Relaxed structures: Pm-3m Pd3Sn(110) on P-43m Cu3NbS4(110)

2 cells of Pd3Sn(110) on 1 of Cu3NbS4(110), with [1-10] along [001]; the film is strained by −3.5% and −3.5% in the plane and +4.3% along its normal. The learned potential PET-MAD placed the film on the substrate, for up to three pairs of terminations. DFT then relaxed up to 6 Å on each side of the interface, with the rest of the substrate held and the rest of the film rigid, and the same atoms of each slab alone.

The interface (15 Cu, 5 Nb, 30 Pd, 20 S and 10 Sn atoms), relaxed in r2SCAN+rVV10:
80
Lattice="5.4478 0 0 0 7.7043 0 0 0 46.08" pbc="T T F"
S 4.175 4.192 6.774
Cu 2.966 5.982 7.214
Nb 2.737 3.847 8.596
S 1.358 2.036 8.664
Cu 0.012 3.936 8.699
S 1.399 5.806 8.771
S 4.035 3.815 10.517
S 4.059 0.001 10.634
Cu 2.665 1.929 10.567
Cu 2.767 5.737 10.623
Cu 0 0 12.516
Nb 2.724 0 12.516
S 1.389 1.887 12.516
S 1.389 5.817 12.516
S 4.059 0 14.404
Cu 2.724 1.926 14.442
Cu 2.724 5.778 14.442
S 4.059 3.852 14.481
S 1.389 1.965 16.368
Cu 0 3.852 16.368
Nb 2.724 3.852 16.368
S 1.389 5.74 16.368
S 4.059 0 18.333
Cu 2.724 1.926 18.294
S 4.059 3.852 18.256
Cu 2.724 5.778 18.294
Cu 0 0 20.22
Nb 2.724 0 20.22
S 1.389 1.887 20.22
S 1.389 5.817 20.22
S 4.044 3.773 22.048
Cu 2.821 5.676 22.019
Cu 2.725 1.921 22.142
S 4.067 7.675 22.131
Cu 0.138 3.933 23.656
S 1.487 5.785 23.858
S 1.388 1.964 24.061
Nb 2.856 3.893 24.124
Cu 3.251 0.586 24.561
Pd 5.312 7.061 25.394
S 4.507 4.775 25.577
Pd 5.008 2.158 25.717
Pd 2.509 6.114 26.076
Pd 2.308 2.231 26.352
Pd 3.899 0.269 27.538
Sn 1.117 0.17 27.639
Pd 3.96 3.995 27.696
Sn 1.211 4.114 27.826
Pd 5.31 2.075 29.108
Pd 2.549 6.046 29.088
Pd 2.584 2.083 29.172
Pd 5.247 6.022 29.154
Pd 1.192 0.199 30.62
Pd 1.187 4.059 30.597
Sn 3.909 4.05 30.625
Sn 3.921 0.202 30.658
Pd 2.556 2.127 32.082
Pd 5.28 2.127 32.082
Pd 2.556 5.979 32.082
Pd 5.28 5.979 32.082
Sn 1.194 0.201 33.556
Pd 3.918 0.201 33.556
Sn 1.194 4.053 33.556
Pd 3.918 4.053 33.556
Pd 2.558 2.126 35.016
Pd 5.284 2.128 35.013
Pd 2.558 5.979 35.016
Pd 5.284 5.981 35.013
Pd 1.195 0.202 36.478
Sn 3.919 0.201 36.473
Pd 1.195 4.054 36.478
Sn 3.919 4.053 36.473
Pd 2.555 2.128 37.953
Pd 5.282 2.128 37.955
Pd 2.555 5.981 37.953
Pd 5.282 5.98 37.955
Sn 1.195 0.203 39.345
Sn 1.195 4.055 39.345
Pd 3.919 0.202 39.36
Pd 3.919 4.054 39.36

The strained slab of Pm-3m Pd3Sn(110) alone (30 Pd and 10 Sn atoms), relaxed in r2SCAN+rVV10:
40
Lattice="5.4478 0 0 0 7.7043 0 0 0 26.88" pbc="T T F"
Pd 2.565 2.107 6.921
Pd 5.284 2.107 6.921
Pd 2.565 5.959 6.921
Pd 5.284 5.959 6.921
Sn 1.2 0.181 8.226
Sn 1.2 4.033 8.226
Pd 3.924 0.181 8.292
Pd 3.924 4.033 8.292
Pd 2.564 2.107 9.75
Pd 2.564 5.959 9.75
Pd 5.282 2.107 9.75
Pd 5.282 5.959 9.75
Pd 1.2 0.181 11.194
Sn 3.923 0.181 11.207
Pd 1.2 4.033 11.194
Sn 3.923 4.033 11.207
Pd 2.561 2.107 12.671
Pd 5.285 2.107 12.671
Pd 2.561 5.959 12.671
Pd 5.285 5.959 12.671
Sn 1.199 0.181 14.144
Pd 3.923 0.181 14.144
Sn 1.199 4.033 14.144
Pd 3.923 4.033 14.144
Pd 2.563 2.107 15.604
Pd 5.288 2.108 15.602
Pd 2.563 5.959 15.604
Pd 5.288 5.961 15.602
Pd 1.2 0.182 17.067
Sn 3.923 0.181 17.061
Pd 1.2 4.035 17.067
Sn 3.923 4.033 17.061
Pd 2.56 2.109 18.542
Pd 5.287 2.108 18.543
Pd 2.56 5.961 18.542
Pd 5.287 5.96 18.543
Sn 1.2 0.183 19.934
Pd 3.924 0.182 19.948
Sn 1.2 4.035 19.934
Pd 3.924 4.034 19.948

The interface (15 Cu, 5 Nb, 30 Pd, 20 S and 10 Sn atoms), relaxed in r2SCAN+rVV10:
80
Lattice="5.4478 0 0 0 7.7043 0 0 0 48" pbc="T T F"
S 4.175 4.192 7.049
Cu 2.966 5.982 7.488
S 1.358 2.036 8.939
Nb 2.737 3.847 8.871
Cu 0.012 3.936 8.974
S 1.399 5.806 9.046
Cu 2.665 1.929 10.842
S 4.035 3.815 10.791
S 4.059 0.001 10.909
Cu 2.767 5.737 10.898
Cu 0 0 12.791
Nb 2.724 0 12.791
S 1.389 1.887 12.791
S 1.389 5.817 12.791
S 4.059 0 14.678
Cu 2.724 1.926 14.717
Cu 2.724 5.778 14.717
S 4.059 3.852 14.756
S 1.389 1.965 16.643
Cu 0 3.852 16.643
Nb 2.724 3.852 16.643
S 1.389 5.74 16.643
S 4.059 3.852 18.531
S 4.059 0 18.608
Cu 2.724 1.926 18.569
Cu 2.724 5.778 18.569
Cu 0 0 20.495
Nb 2.724 0 20.495
S 1.389 1.887 20.495
S 1.389 5.817 20.495
S 4.025 3.865 22.306
Cu 2.768 1.935 22.377
Cu 2.741 5.783 22.416
S 4.081 7.701 22.372
Cu 0.119 3.772 23.952
S 1.48 1.92 24.289
Nb 2.822 3.82 24.333
S 1.427 5.704 24.349
S 4.442 3.529 25.922
Pd 2.411 2.001 26.575
Pd 2.29 5.628 26.616
Cu 4.995 5.643 26.783
Sn 1.085 0.038 27.817
Pd 3.871 7.677 27.864
Pd 3.864 3.796 28.221
Sn 1.159 3.761 28.254
Pd 2.458 1.727 29.485
Pd 5.186 1.763 29.533
Pd 2.458 5.877 29.464
Pd 5.204 5.864 29.469
Pd 1.096 3.816 30.944
Sn 3.819 3.821 30.945
Sn 3.828 7.646 31.071
Pd 1.094 7.653 31.072
Pd 2.471 1.918 32.439
Pd 5.192 1.923 32.471
Pd 2.455 5.7 32.456
Pd 5.178 5.69 32.456
Sn 1.095 3.807 33.934
Pd 3.819 3.807 33.934
Sn 1.095 7.659 33.934
Pd 3.819 7.659 33.934
Pd 2.457 1.881 35.407
Pd 5.181 1.881 35.407
Pd 2.457 5.733 35.407
Pd 5.181 5.733 35.407
Pd 1.085 3.807 36.872
Sn 3.821 3.806 36.859
Pd 1.085 7.659 36.872
Sn 3.821 7.659 36.859
Pd 2.468 1.881 38.292
Pd 5.206 1.881 38.341
Pd 2.468 5.734 38.292
Pd 5.206 5.734 38.341
Pd 3.845 3.808 39.734
Pd 3.845 7.66 39.734
Sn 1.034 3.808 39.839
Sn 1.034 7.66 39.839
Pd 2.374 1.881 41.035
Pd 2.374 5.734 41.035

The strained slab of Pm-3m Pd3Sn(110) alone (30 Pd and 10 Sn atoms), relaxed in r2SCAN+rVV10:
40
Lattice="5.4478 0 0 0 7.7043 0 0 0 28" pbc="T T F"
Pd 2.419 1.872 6.902
Pd 2.419 5.724 6.902
Sn 1.066 3.798 8.113
Sn 1.066 7.65 8.113
Pd 3.882 3.798 8.157
Pd 3.882 7.65 8.157
Pd 2.495 1.872 9.619
Pd 5.216 1.872 9.575
Pd 2.495 5.724 9.619
Pd 5.216 5.724 9.575
Pd 1.108 3.798 11.054
Sn 3.843 3.798 11.063
Pd 1.108 7.65 11.054
Sn 3.843 7.65 11.063
Pd 2.484 1.872 12.524
Pd 5.209 1.872 12.536
Pd 2.484 5.724 12.524
Pd 5.209 5.724 12.536
Sn 1.121 3.798 13.991
Pd 3.845 3.798 13.991
Sn 1.121 7.65 13.991
Pd 3.845 7.65 13.991
Pd 2.483 1.872 15.464
Pd 5.207 1.872 15.464
Pd 2.483 5.724 15.464
Pd 5.207 5.724 15.464
Pd 1.111 3.798 16.929
Sn 3.847 3.797 16.916
Sn 3.847 7.65 16.916
Pd 1.111 7.65 16.929
Pd 2.494 1.872 18.349
Pd 2.494 5.724 18.349
Pd 5.232 1.873 18.398
Pd 5.232 5.725 18.398
Pd 3.871 3.799 19.791
Pd 3.871 7.651 19.791
Sn 1.06 3.799 19.896
Sn 1.06 7.651 19.896
Pd 2.4 1.872 21.092
Pd 2.4 5.725 21.092

The interface (15 Cu, 5 Nb, 30 Pd, 20 S and 10 Sn atoms), relaxed in r2SCAN+rVV10:
80
Lattice="5.4478 0 0 0 7.7043 0 0 0 48" pbc="T T F"
S 4.175 4.192 7.045
Cu 2.966 5.982 7.485
S 1.358 2.036 8.935
Nb 2.737 3.847 8.867
Cu 0.012 3.936 8.97
S 1.399 5.806 9.042
Cu 2.665 1.929 10.838
S 4.035 3.815 10.787
S 4.059 0.001 10.905
Cu 2.767 5.737 10.894
Cu 0 0 12.787
Nb 2.724 0 12.787
S 1.389 1.887 12.787
S 1.389 5.817 12.787
S 4.059 0 14.675
Cu 2.724 1.926 14.713
Cu 2.724 5.778 14.713
S 4.059 3.852 14.752
S 1.389 1.965 16.639
Cu 0 3.852 16.639
Nb 2.724 3.852 16.639
S 1.389 5.74 16.639
S 4.059 3.852 18.527
S 4.059 0 18.604
Cu 2.724 1.926 18.565
Cu 2.724 5.778 18.565
Cu 0 0 20.491
Nb 2.724 0 20.491
S 1.389 1.887 20.491
S 1.389 5.817 20.491
Cu 2.791 5.698 22.332
S 4.056 7.695 22.38
Cu 2.648 1.905 22.497
S 4.026 3.781 22.481
S 1.343 5.79 24.089
Cu 0.022 3.936 24.25
S 1.378 2.062 24.429
Nb 2.744 3.925 24.426
Cu 2.532 6.251 25.849
S 4.196 4.61 26.149
Pd 4.029 2.835 27.705
Pd 4.076 6.634 27.769
Sn 1.312 2.783 27.979
Sn 1.292 6.764 28.007
Pd 2.731 0.919 29.287
Pd 5.368 0.922 29.303
Pd 2.685 4.738 29.319
Pd 5.399 4.74 29.356
Pd 1.331 2.806 30.807
Pd 1.334 6.691 30.785
Sn 4.052 2.837 30.873
Sn 4.049 6.674 30.857
Pd 2.682 0.896 32.275
Pd 5.415 0.892 32.279
Pd 2.686 4.751 32.278
Pd 5.424 4.754 32.291
Sn 1.323 2.825 33.768
Pd 4.047 2.825 33.768
Sn 1.323 6.677 33.768
Pd 4.047 6.677 33.768
Pd 2.685 0.898 35.241
Pd 5.409 0.898 35.241
Pd 2.685 4.751 35.241
Pd 5.409 4.751 35.241
Pd 1.324 2.825 36.696
Sn 4.046 2.825 36.697
Pd 1.324 6.677 36.696
Sn 4.046 6.677 36.697
Pd 2.674 0.899 38.14
Pd 5.415 0.9 38.132
Pd 2.674 4.752 38.14
Pd 5.415 4.752 38.132
Pd 4.048 2.824 39.572
Pd 4.048 6.676 39.572
Sn 1.325 2.825 39.7
Sn 1.325 6.677 39.7
Pd 2.694 0.898 40.981
Pd 5.406 0.898 40.977
Pd 2.694 4.75 40.981
Pd 5.406 4.75 40.977

The strained slab of Pm-3m Pd3Sn(110) alone (30 Pd and 10 Sn atoms), relaxed in r2SCAN+rVV10:
40
Lattice="5.4478 0 0 0 7.7043 0 0 0 26.88" pbc="T T F"
Sn 1.308 2.887 6.948
Pd 4.032 2.887 6.891
Sn 1.308 6.739 6.948
Pd 4.032 6.739 6.891
Pd 2.677 0.961 8.3
Pd 5.387 0.961 8.3
Pd 2.677 4.813 8.3
Pd 5.387 4.813 8.3
Pd 1.308 2.887 9.799
Sn 4.032 2.887 9.808
Pd 1.308 6.739 9.799
Sn 4.032 6.739 9.808
Pd 2.668 0.961 11.263
Pd 5.395 0.961 11.263
Pd 2.668 4.813 11.263
Pd 5.395 4.813 11.263
Sn 1.308 2.886 12.734
Pd 4.032 2.886 12.734
Sn 1.308 6.739 12.734
Pd 4.032 6.739 12.734
Pd 2.67 0.96 14.207
Pd 5.394 0.96 14.207
Pd 2.67 4.813 14.207
Pd 5.394 4.813 14.207
Pd 1.309 2.886 15.662
Sn 4.031 2.887 15.664
Pd 1.309 6.739 15.662
Sn 4.031 6.739 15.664
Pd 2.659 0.961 17.107
Pd 5.399 0.962 17.099
Pd 2.659 4.814 17.107
Pd 5.399 4.814 17.099
Pd 4.033 2.886 18.539
Pd 4.033 6.738 18.539
Sn 1.309 2.887 18.667
Sn 1.309 6.739 18.667
Pd 2.679 0.96 19.948
Pd 5.391 0.96 19.943
Pd 2.679 4.812 19.948
Pd 5.391 4.812 19.943
